Relaxed surfaces of Sc3AlN2 (P63/mmc)

Miller indices refer to the conventional cell with roughly a = 3.2 Å, c = 19.7 Å. A slab's termination, or an adsorbate's site, needn't be the most stable one. Unless it was free, the lattice is the bulk crystal's, which may come from another functional.

A (10-12) slab (8 Al, 16 N and 24 Sc atoms), relaxed in r2SCAN with the first 18 atoms held:
48
Lattice="3.196 0 0 0 20.4743 0 0 0 27.8021" pbc="T T F"
N 0 19.765 12.042
Sc 1.598 10.654 12.358
Sc 0 7.992 12.569
Sc 1.598 18.229 12.569
Sc 1.598 5.33 12.779
N 0 16.694 13.096
Sc 1.598 15.318 13.668
N 1.598 9.029 13.818
Al 1.598 2.499 13.901
Al 0 12.737 13.901
N 0 6.207 13.984
Sc 0 20.393 14.134
N 1.598 19.016 14.706
Sc 0 9.906 15.023
Sc 1.598 7.244 15.233
Sc 0 17.481 15.233
Sc 0 4.582 15.444
N 1.598 15.946 15.761
Sc 1.598 6.811 7.633
N 0 7.641 8.631
Sc 0 1.371 8.843
Al 1.598 3.892 8.807
N 1.598 0.054 9.399
Sc 1.598 8.708 10.025
Sc 0 18.994 10.005
Sc 0 6.019 10.164
N 1.598 17.491 10.468
Sc 0 16.123 10.978
Al 0 3.245 11.234
N 0 9.66 11.172
N 1.598 6.967 11.316
Sc 1.598 0.7 11.477
Al 1.598 13.491 11.53
Al 0 1.745 16.273
Sc 0 14.536 16.325
N 0 8.269 16.486
N 1.598 5.576 16.63
Al 1.598 11.991 16.568
Sc 1.598 19.588 16.825
N 0 18.22 17.334
Sc 1.598 9.217 17.638
Sc 0 6.528 17.777
Sc 1.598 16.716 17.797
N 0 15.182 18.403
Al 0 11.344 18.995
Sc 1.598 13.866 18.959
N 1.598 7.595 19.171
Sc 0 8.425 20.169

A (10-18) slab (12 Al, 24 N and 36 Sc atoms), relaxed in r2SCAN with the first 26 atoms held:
72
Lattice="3.196 0 0 0 29.6451 0 0 0 25.3915" pbc="T T F"
Sc 1.598 14.084 10.58
Sc 0 5.928 11.131
Sc 0 28.218 11.193
N 1.598 7.395 11.391
N 0 26.061 11.546
Al 0 1.561 11.776
Sc 0 8.972 11.776
Al 0 16.384 11.776
Sc 0 23.795 11.776
N 0 21.529 12.005
N 1.598 10.55 12.16
Sc 0 12.017 12.42
Sc 0 19.372 12.358
Sc 1.598 3.861 12.971
Sc 1.598 26.15 13.034
N 0 5.328 13.232
N 1.598 23.994 13.387
Sc 1.598 6.905 13.616
Al 1.598 14.316 13.616
Sc 1.598 21.728 13.616
Al 1.598 29.139 13.616
N 1.598 19.461 13.845
N 0 8.482 14
Sc 1.598 17.305 14.198
Sc 1.598 9.95 14.261
Sc 0 1.793 14.811
Sc 0 2.437 7.465
Sc 0 10.172 7.479
N 1.598 11.546 7.75
N 0 0.472 7.991
Sc 0 13.08 8.184
Sc 0 27.866 8.222
Al 0 5.398 8.266
N 1.598 14.691 8.462
N 0 25.721 8.468
Sc 0 16.079 8.717
Sc 0 23.715 8.65
Al 0 19.731 8.767
Sc 1.598 0.618 9.313
Sc 1.598 7.958 9.266
N 0 9.442 9.497
N 1.598 28.09 9.626
Al 1.598 3.595 9.86
Sc 1.598 25.879 9.929
Sc 1.598 11.025 9.955
N 1.598 23.607 10.064
Al 1.598 18.085 10.205
N 0 12.604 10.293
Sc 1.598 21.455 10.508
Sc 0 24.068 14.883
N 1.598 3.273 15.098
Al 0 27.438 15.187
N 0 21.916 15.327
Sc 0 4.853 15.437
Al 0 12.282 15.532
Sc 0 19.643 15.463
N 0 17.433 15.765
N 1.598 6.435 15.894
Sc 0 7.919 16.125
Sc 0 15.26 16.078
Al 1.598 25.792 16.624
Sc 1.598 21.807 16.741
Sc 1.598 29.444 16.675
N 0 1.186 16.93
N 1.598 19.802 16.924
Al 1.598 10.479 17.125
Sc 1.598 2.797 17.207
Sc 1.598 17.657 17.169
N 1.598 15.405 17.4
N 0 4.332 17.642
Sc 1.598 5.705 17.912
Sc 1.598 13.44 17.927

A (10-17) slab (12 Al, 24 N and 36 Sc atoms), relaxed in r2SCAN with the first 26 atoms held:
72
Lattice="3.196 0 0 1.598 27.6392 0 0 0 26.3639" pbc="T T F"
N 3.196 5.395 11.018
Sc 3.196 3.149 11.398
N 3.196 0.903 11.778
Sc 1.598 12.918 11.944
Al 1.598 23.393 11.891
N 3.196 14.399 12.107
Sc 1.598 26.414 12.273
Sc 1.598 15.998 12.385
Sc 1.598 5.583 12.497
N 3.196 17.598 12.663
Sc 1.598 19.079 12.826
Al 1.598 8.603 12.878
N 1.598 3.455 12.992
Sc 1.598 1.209 13.372
N 3.196 26.602 13.751
Sc 3.196 10.978 13.918
Al 3.196 21.453 13.865
N 1.598 12.459 14.08
Sc 3.196 24.474 14.247
Sc 3.196 14.058 14.359
Sc 3.196 3.643 14.47
N 1.598 15.657 14.637
Sc 3.196 17.139 14.799
Al 3.196 6.663 14.852
N 3.196 1.515 14.966
Sc 1.598 26.908 15.346
Sc 3.196 6.739 7.516
N 3.196 4.772 8.002
Sc 1.598 16.941 8.026
N 3.196 18.324 8.208
Sc 3.196 2.784 8.322
Sc 1.598 9.377 8.427
Sc 1.598 19.891 8.548
Al 1.598 26.543 8.649
N 3.196 21.508 8.712
Sc 1.598 22.911 8.868
N 1.598 7.268 8.961
Al 1.598 12.294 9.117
Sc 1.598 5.069 9.46
N 1.598 2.812 9.727
Sc 3.196 14.845 9.954
N 1.598 16.341 10.085
Al 3.196 25.009 10.213
Sc 1.598 0.704 10.311
Sc 3.196 17.951 10.44
Sc 3.196 7.545 10.485
N 1.598 19.553 10.676
Al 3.196 10.523 10.793
Sc 3.196 21.072 10.882
N 1.598 24.655 15.641
Sc 1.598 8.977 15.862
Al 1.598 19.491 15.889
N 3.196 10.498 16.06
Sc 1.598 22.552 16.196
Sc 1.598 12.102 16.303
Sc 1.598 1.748 16.405
Al 1.598 5.083 16.488
N 3.196 13.714 16.657
Sc 1.598 15.213 16.789
N 3.196 27.346 16.964
N 3.196 22.58 17.482
Al 3.196 17.783 17.619
Sc 3.196 24.824 17.607
Sc 3.196 7.14 17.877
N 1.598 8.544 18.031
Al 3.196 3.593 18.07
Sc 3.196 20.733 18.149
Sc 3.196 10.16 18.191
Sc 1.598 27.361 18.375
N 1.598 11.728 18.53
Sc 3.196 13.112 18.714
N 1.598 25.504 18.658

A (10-15) slab (10 Al, 20 N and 30 Sc atoms), relaxed in r2SCAN with the first 22 atoms held:
60
Lattice="3.196 0 0 1.598 24.0847 0 0 0 25.66" pbc="T T F"
N 3.196 16.1 10.835
Sc 1.598 17.723 10.848
Sc 1.598 20.834 10.778
Sc 1.598 14.612 10.918
N 3.196 19.347 10.86
N 3.196 7.039 11.238
Sc 1.598 2.305 11.296
Al 3.196 23.347 11.414
Sc 3.196 4.886 11.981
Al 1.598 10.509 12.547
N 3.196 2.732 12.723
Sc 1.598 7.467 12.665
Sc 3.196 19.244 13.043
N 1.598 14.51 13.101
Sc 3.196 16.133 13.113
N 1.598 17.756 13.126
Sc 3.196 13.022 13.183
N 1.598 5.449 13.503
Sc 3.196 0.714 13.561
Al 1.598 21.757 13.679
Sc 1.598 3.295 14.246
Al 3.196 8.919 14.812
Sc 3.196 7.776 7.562
Sc 1.598 10.536 8.022
Al 1.598 13.528 8.24
N 3.196 5.928 8.366
Sc 3.196 22.342 8.522
N 1.598 17.704 8.618
N 1.598 20.911 8.603
Sc 3.196 16.244 8.652
Sc 3.196 19.274 8.669
N 1.598 8.55 8.898
Sc 3.196 3.989 9.024
Al 3.196 0.663 9.339
Sc 1.598 6.451 9.749
Al 3.196 12.07 10.155
N 1.598 4.301 10.415
Sc 3.196 9.068 10.355
N 1.598 1.111 14.901
Sc 3.196 5.892 14.919
Sc 1.598 17.648 15.307
Sc 1.598 11.403 15.422
N 3.196 12.922 15.375
Sc 1.598 14.556 15.35
N 3.196 16.157 15.408
N 3.196 3.937 15.745
Sc 3.196 23.228 15.801
Al 3.196 20.141 16.007
Sc 3.196 1.628 16.814
Al 1.598 7.585 16.84
N 1.598 23.448 17.065
Sc 1.598 4.245 17.155
Sc 3.196 12.992 17.536
N 1.598 11.361 17.607
N 1.598 14.565 17.599
Sc 3.196 16.016 17.575
N 1.598 2.448 17.745
Sc 3.196 9.938 17.705
Al 1.598 18.75 17.978
Sc 1.598 21.747 18.022

A (10-16) slab (10 Al, 20 N and 30 Sc atoms), relaxed in r2SCAN with the first 24 atoms held:
60
Lattice="3.196 0 0 0 25.7748 0 0 0 25.1365" pbc="T T F"
Sc 1.598 2.915 10.679
Al 1.598 5.956 10.829
Al 0 18.844 10.829
Sc 0 21.885 10.978
N 1.598 0.831 11.336
Sc 0 8.403 11.683
N 1.598 9.893 11.732
Sc 0 11.509 11.887
Sc 1.598 24.396 11.887
N 1.598 13.124 12.042
Sc 0 14.614 12.09
N 1.598 22.186 12.437
Sc 0 1.132 12.796
Al 0 4.173 12.945
Al 1.598 17.061 12.945
Sc 1.598 20.102 13.095
N 0 24.823 13.453
Sc 1.598 6.62 13.8
N 0 8.109 13.849
Sc 1.598 9.725 14.004
Sc 0 22.613 14.004
N 0 11.341 14.159
Sc 1.598 12.831 14.207
N 0 20.402 14.554
Sc 0 12.094 7.474
N 1.598 13.497 7.551
Sc 1.598 1.912 7.772
Sc 0 15.078 7.772
N 1.598 16.695 7.842
Sc 0 18.121 7.88
N 1.598 25.767 8.382
Sc 0 4.623 8.518
Al 0 7.556 8.925
Al 1.598 20.439 8.89
Sc 1.598 23.771 8.865
N 0 2.551 9.168
Sc 1.598 10.16 9.55
N 0 11.667 9.571
Sc 0 0.378 9.809
Sc 1.598 13.288 9.804
N 0 14.908 9.917
Sc 1.598 16.428 10.017
N 0 23.956 10.273
Al 1.598 2.75 14.717
Sc 1.598 25.163 14.878
Al 0 15.253 15.126
Sc 0 18.342 15.209
N 1.598 23.177 15.584
Sc 0 4.923 15.931
N 1.598 6.341 15.979
Sc 0 7.985 16.039
N 1.598 9.549 16.226
Sc 0 11.003 16.317
Al 0 1.361 16.396
Sc 1.598 20.719 16.429
N 1.598 18.453 16.492
Al 1.598 13.687 16.964
Sc 0 23.305 16.998
Sc 1.598 16.667 17.287
N 0 21.485 17.436

A (10-17) slab (12 Al, 24 N and 36 Sc atoms), relaxed in r2SCAN with the first 27 atoms held:
72
Lattice="3.196 0 0 1.598 27.6392 0 0 0 26.6298" pbc="T T F"
N 3.196 4.783 11.284
Al 1.598 27.273 11.398
Sc 1.598 16.798 11.451
N 3.196 18.279 11.613
Sc 3.196 2.655 11.78
Sc 1.598 19.879 11.891
Sc 1.598 9.463 12.003
N 3.196 21.478 12.17
Sc 1.598 22.959 12.332
Al 1.598 12.484 12.385
N 1.598 7.335 12.499
Sc 1.598 5.089 12.878
N 1.598 2.843 13.258
Sc 3.196 14.858 13.425
Al 3.196 25.333 13.372
N 1.598 16.339 13.587
Sc 1.598 0.715 13.754
Sc 3.196 17.938 13.865
Sc 3.196 7.523 13.977
N 1.598 19.538 14.144
Sc 3.196 21.019 14.306
Al 3.196 10.544 14.359
N 3.196 5.395 14.473
Sc 3.196 3.149 14.852
N 3.196 0.903 15.232
Al 1.598 23.393 15.346
Sc 1.598 12.918 15.399
Sc 1.598 20.825 7.534
N 3.196 22.212 7.721
Sc 3.196 6.476 7.899
Al 3.196 2.875 8.11
Sc 1.598 13.152 8.066
Sc 1.598 23.776 8.063
N 3.196 25.396 8.234
Sc 1.598 26.798 8.386
Al 1.598 16.124 8.621
N 1.598 11.26 8.752
Sc 1.598 9.126 8.922
N 1.598 6.69 9.244
Sc 3.196 18.719 9.457
N 1.598 20.218 9.591
Al 1.598 1.291 9.684
Sc 1.598 4.564 9.856
Sc 3.196 21.829 9.948
Sc 3.196 11.442 10.064
N 1.598 23.435 10.192
Al 3.196 14.435 10.346
Sc 3.196 24.952 10.396
N 3.196 9.272 10.474
Sc 3.196 7.052 10.893
N 3.196 14.41 15.589
Sc 1.598 16.006 15.817
Sc 1.598 26.394 15.774
Sc 1.598 5.603 15.933
Al 1.598 8.942 16.04
N 3.196 17.608 16.164
Sc 1.598 19.104 16.294
N 1.598 3.505 16.516
Sc 1.598 1.26 16.837
Al 3.196 21.648 17.103
N 3.196 26.716 17.268
Sc 3.196 11.047 17.386
Al 3.196 7.4 17.6
N 1.598 12.449 17.551
Sc 3.196 14.074 17.725
Sc 3.196 3.552 17.936
N 1.598 15.637 18.055
N 3.196 1.603 18.238
Sc 3.196 17.024 18.228
Sc 3.196 24.519 18.191
Sc 1.598 27.084 18.695
N 1.598 25.175 19.167

A (10-16) slab (10 Al, 20 N and 30 Sc atoms), relaxed in r2SCAN with the first 24 atoms held:
60
Lattice="3.196 0 0 0 25.7748 0 0 0 25.1252" pbc="T T F"
N 0 1.761 10.668
Sc 1.598 6.482 11.026
Al 1.598 9.523 11.176
Al 0 22.41 11.176
Sc 0 25.452 11.325
N 1.598 4.398 11.683
Sc 0 11.97 12.031
N 1.598 13.459 12.079
Sc 1.598 2.188 12.234
Sc 0 15.075 12.234
N 1.598 16.691 12.389
Sc 0 18.18 12.437
N 1.598 25.752 12.785
Sc 0 4.699 13.143
Al 0 7.74 13.292
Al 1.598 20.627 13.292
Sc 1.598 23.668 13.442
N 0 2.615 13.8
Sc 1.598 10.186 14.147
N 0 11.676 14.196
Sc 0 0.404 14.351
Sc 1.598 13.292 14.351
N 0 14.908 14.506
Sc 1.598 16.397 14.554
N 1.598 7.47 7.534
Sc 0 15.661 7.824
N 1.598 17.063 7.9
Sc 1.598 5.599 8.146
Sc 0 18.644 8.12
N 1.598 20.263 8.19
Sc 0 21.688 8.224
Sc 0 8.186 8.464
N 1.598 3.484 8.753
Sc 1.598 1.548 9.221
Al 1.598 23.994 9.247
Al 0 11.15 9.283
N 0 6.079 9.549
Sc 1.598 13.728 9.897
N 0 15.238 9.921
Sc 0 3.926 10.114
Sc 1.598 16.856 10.152
N 0 18.477 10.267
Sc 1.598 19.996 10.363
N 0 23.983 14.963
Sc 1.598 2.943 15.218
Al 1.598 6.211 15.185
Al 0 18.833 15.489
Sc 0 21.848 15.535
N 1.598 0.864 15.974
Sc 0 8.482 16.264
N 1.598 9.899 16.312
Sc 0 11.554 16.384
Sc 1.598 24.253 16.484
N 1.598 13.114 16.576
Sc 0 14.573 16.665
N 1.598 22.134 16.829
Al 0 4.686 16.873
Sc 0 1.229 17.297
Al 1.598 17.286 17.32
Sc 1.598 20.301 17.659

A (10-15) slab (10 Al, 20 N and 30 Sc atoms), relaxed in r2SCAN with the first 23 atoms held:
60
Lattice="3.196 0 0 1.598 24.0847 0 0 0 26.1078" pbc="T T F"
Sc 1.598 3.295 11.296
Al 3.196 8.919 11.862
N 1.598 1.142 12.038
Sc 3.196 5.877 11.981
N 3.196 12.919 12.416
Sc 1.598 14.543 12.428
N 3.196 16.166 12.441
Sc 1.598 17.654 12.358
Sc 1.598 11.431 12.499
N 3.196 3.858 12.818
Sc 3.196 23.209 12.876
Al 3.196 20.166 12.995
Sc 3.196 1.705 13.561
Al 1.598 7.329 14.127
Sc 1.598 4.286 14.246
N 1.598 23.636 14.304
Sc 3.196 16.063 14.623
N 1.598 11.329 14.681
Sc 3.196 12.952 14.694
N 1.598 14.576 14.706
Sc 3.196 9.841 14.764
N 1.598 2.268 15.084
Sc 1.598 21.618 15.141
Sc 3.196 8.931 7.559
N 1.598 4.145 7.794
Sc 1.598 20.744 7.841
N 3.196 16.111 7.93
N 3.196 19.32 7.93
Sc 1.598 14.712 7.983
Sc 1.598 17.711 8.012
Sc 1.598 2.343 8.387
N 3.196 7.238 8.472
Sc 3.196 4.956 8.721
Al 3.196 23.096 8.702
Al 1.598 10.433 9.737
N 3.196 2.658 9.792
Sc 1.598 7.438 9.752
N 1.598 14.492 10.106
Sc 3.196 19.267 10.122
Sc 3.196 12.993 10.23
Sc 3.196 16.124 10.195
N 1.598 17.746 10.167
Sc 3.196 0.698 10.621
N 1.598 5.485 10.648
Al 1.598 21.734 10.723
Al 1.598 18.605 15.363
Sc 1.598 0.143 15.787
Al 3.196 6.146 15.912
Sc 3.196 2.589 16.593
N 3.196 22.106 16.618
Sc 1.598 11.397 16.875
N 3.196 12.977 16.922
Sc 1.598 14.426 16.889
Sc 1.598 8.354 17.045
N 3.196 9.767 16.976
N 3.196 0.611 17.161
Al 3.196 17.15 17.293
Sc 3.196 20.126 17.484
Al 1.598 4.96 17.648
Sc 1.598 22.874 17.961

A (10-14) slab (10 Al, 20 N and 30 Sc atoms), relaxed in r2SCAN:
60
Lattice="3.196 0 0 0 22.6081 0 0 0 26.4623" pbc="T T F"
N 1.598 9.024 7.554
Sc 0 4.289 8.086
Sc 1.598 21.58 8.12
Sc 1.598 7.221 8.272
Sc 0 9.856 8.352
N 0 20.185 8.36
Al 0 12.89 8.62
N 0 17.02 8.644
Sc 1.598 18.581 8.576
Al 0 1.349 8.761
Sc 1.598 15.581 8.778
N 1.598 4.957 9.268
N 0 7.794 9.712
Sc 1.598 3.13 10.523
Al 1.598 11.563 10.644
Sc 0 20.339 10.553
Sc 0 5.811 10.749
N 1.598 18.839 10.732
Al 1.598 0.199 10.941
Sc 0 17.221 10.883
Sc 1.598 8.488 11.01
N 1.598 15.62 10.959
Sc 0 14.159 11.172
N 0 3.766 11.83
N 1.598 6.577 12.152
Sc 1.598 18.929 12.936
Sc 0 1.853 12.956
Al 0 10.176 13.058
N 0 17.452 13.112
Sc 1.598 4.527 13.231
Sc 1.598 15.831 13.231
N 0 14.211 13.35
Al 0 21.486 13.404
Sc 0 7.201 13.506
Sc 1.598 12.733 13.526
N 1.598 2.477 14.311
N 0 5.288 14.632
Sc 0 17.504 15.29
Sc 1.598 0.566 15.452
Al 1.598 8.855 15.522
N 1.598 16.042 15.504
Sc 0 14.441 15.579
Sc 0 3.243 15.713
N 1.598 12.824 15.73
Al 1.598 20.1 15.819
Sc 1.598 5.925 15.939
Sc 0 11.324 15.909
N 0 1.26 16.75
N 1.598 4.097 17.194
Al 0 7.706 17.701
Sc 1.598 16.082 17.684
N 0 14.642 17.818
Al 0 18.772 17.842
Sc 1.598 13.081 17.886
N 0 11.477 18.102
Sc 0 21.806 18.11
Sc 1.598 1.833 18.19
Sc 1.598 10.082 18.342
Sc 0 4.765 18.377
N 1.598 0.03 18.908

A (20-23) slab (16 Al, 32 N and 48 Sc atoms), relaxed in r2SCAN with the first 51 atoms held:
96
Lattice="3.196 0 0 1.598 40.2886 0 0 0 29.0711" pbc="T T F"
Sc 3.196 16.456 11.786
Sc 1.598 21.551 11.916
Sc 1.598 39.148 11.851
Sc 1.598 31.575 12.142
Al 1.598 13.896 12.19
N 3.196 10.191 12.352
Sc 3.196 28.933 12.528
N 3.196 37.651 12.479
N 3.196 20.215 12.578
N 1.598 7.387 12.704
Al 3.196 3.681 12.867
Sc 1.598 26.291 12.914
Sc 1.598 36.315 13.14
Sc 1.598 18.718 13.205
Sc 1.598 1.121 13.27
Sc 1.598 11.146 13.496
Al 3.196 33.755 13.544
N 1.598 30.05 13.706
N 3.196 17.221 13.833
Sc 3.196 8.503 13.882
N 1.598 40.074 13.932
N 3.196 27.246 14.058
Al 1.598 23.54 14.221
Sc 1.598 5.861 14.269
Sc 1.598 15.886 14.494
Sc 3.196 20.98 14.625
Sc 3.196 38.577 14.559
Al 3.196 13.326 14.898
Sc 3.196 31.005 14.85
N 1.598 9.62 15.06
Sc 1.598 28.363 15.237
N 1.598 37.08 15.187
N 1.598 19.645 15.286
N 3.196 6.816 15.413
Al 1.598 3.111 15.575
Sc 3.196 25.72 15.623
Sc 3.196 35.745 15.849
Sc 3.196 18.148 15.914
Sc 3.196 0.551 15.979
Sc 3.196 10.575 16.204
Al 1.598 33.185 16.252
N 3.196 29.479 16.415
N 1.598 16.651 16.541
Sc 1.598 7.933 16.591
N 3.196 39.504 16.64
N 1.598 26.675 16.767
Al 3.196 22.97 16.929
Sc 3.196 5.291 16.977
Sc 3.196 15.315 17.203
Sc 1.598 20.41 17.333
Sc 1.598 38.007 17.268
Sc 1.598 27.424 7.682
Sc 1.598 2.231 7.918
Al 3.196 4.754 7.901
N 3.196 0.947 8.546
N 3.196 28.317 8.623
Sc 1.598 7.058 8.935
Al 1.598 24.576 9.04
Sc 3.196 22.051 9.246
Sc 3.196 39.751 9.243
N 1.598 38.271 9.807
N 1.598 20.776 9.887
Sc 1.598 29.477 9.943
N 3.196 7.965 10.03
Al 1.598 4.261 10.192
Sc 3.196 26.8 10.257
Sc 3.196 36.943 10.399
Sc 3.196 1.742 10.576
Sc 3.196 19.268 10.598
N 3.196 30.503 11.022
Al 1.598 34.353 11.125
N 1.598 0.351 11.208
N 1.598 17.824 11.172
Sc 1.598 9.082 11.273
N 1.598 27.824 11.343
Al 3.196 24.096 11.493
Sc 3.196 6.411 11.554
Sc 1.598 30.477 17.508
Al 1.598 12.765 17.629
N 3.196 9.02 17.769
Sc 3.196 27.777 17.823
N 3.196 19.042 17.947
N 3.196 36.51 17.908
N 1.598 6.288 18.097
Sc 1.598 17.597 18.521
Sc 1.598 35.201 18.522
Al 3.196 32.691 18.729
Sc 1.598 10.052 18.862
N 1.598 28.935 19.13
Sc 3.196 7.383 19.178
N 3.196 16.087 19.231
Sc 1.598 14.81 19.871
Al 3.196 12.279 20.075
Sc 3.196 29.831 20.075
N 1.598 8.508 20.488
Sc 3.196 9.415 21.429

A (1 0 -1 10) slab (14 Al, 28 N and 42 Sc atoms), relaxed in r2SCAN with the first 52 atoms held:
84
Lattice="3.196 0 0 0 33.9796 0 0 0 30.7569" pbc="T T F"
N 0 32.91 12.15
Sc 0 1.209 12.167
N 0 3.486 12.185
Sc 1.598 18.198 12.167
Sc 0 30.729 12.267
N 0 19.725 12.72
Sc 0 12.987 12.802
Al 0 8.576 12.97
Al 1.598 25.566 12.97
Sc 1.598 21.155 13.138
N 1.598 14.418 13.22
Sc 1.598 3.414 13.673
N 1.598 1.232 13.79
Sc 0 15.944 13.773
N 1.598 30.656 13.755
Sc 1.598 32.934 13.773
Sc 1.598 28.474 13.872
N 1.598 17.47 14.326
Sc 1.598 10.733 14.408
Al 1.598 6.322 14.576
Al 0 23.312 14.576
Sc 0 18.901 14.744
N 0 12.163 14.826
Sc 0 1.159 15.279
Sc 1.598 13.689 15.378
N 0 28.401 15.361
Sc 0 30.679 15.378
N 0 32.957 15.396
Sc 0 26.22 15.478
N 0 15.216 15.931
Sc 0 8.478 16.013
Al 0 4.067 16.181
Al 1.598 21.057 16.181
Sc 1.598 16.646 16.349
N 1.598 9.909 16.431
Sc 1.598 32.884 16.884
Sc 0 11.435 16.984
N 1.598 26.147 16.966
Sc 1.598 28.425 16.984
N 1.598 30.703 17.002
Sc 1.598 23.965 17.084
N 1.598 12.961 17.537
Sc 1.598 6.224 17.619
Al 1.598 1.813 17.787
Al 0 18.803 17.787
N 0 7.654 18.037
Sc 0 14.392 17.955
Sc 0 30.63 18.49
Sc 1.598 9.181 18.59
N 0 23.893 18.572
Sc 0 26.17 18.59
N 0 28.448 18.607
Sc 1.598 3.7 7.764
Sc 1.598 19.892 8.041
N 0 21.232 8.48
Sc 0 1.325 9.042
N 0 3.608 9.043
Sc 1.598 22.7 9.083
Sc 0 17.542 9.555
N 0 24.25 9.554
Sc 1.598 25.618 9.938
N 1.598 18.954 9.992
N 1.598 1.256 10.554
Sc 0 20.464 10.604
Sc 1.598 33.016 10.642
Sc 1.598 3.459 10.713
N 1.598 21.999 11.121
Sc 1.598 15.256 11.196
Al 0 27.575 11.516
N 0 16.681 11.599
Sc 0 23.443 11.593
N 0 10.698 19.123
Al 0 33.731 19.237
Al 1.598 16.555 19.313
Sc 1.598 12.098 19.552
Sc 1.598 23.962 20.067
Sc 1.598 28.412 20.072
N 1.598 26.182 20.241
Al 1.598 31.794 20.697
Al 0 14.676 20.787
N 0 23.854 21.74
Sc 0 26.127 21.732
Al 0 29.977 21.926
Sc 1.598 23.779 23.025
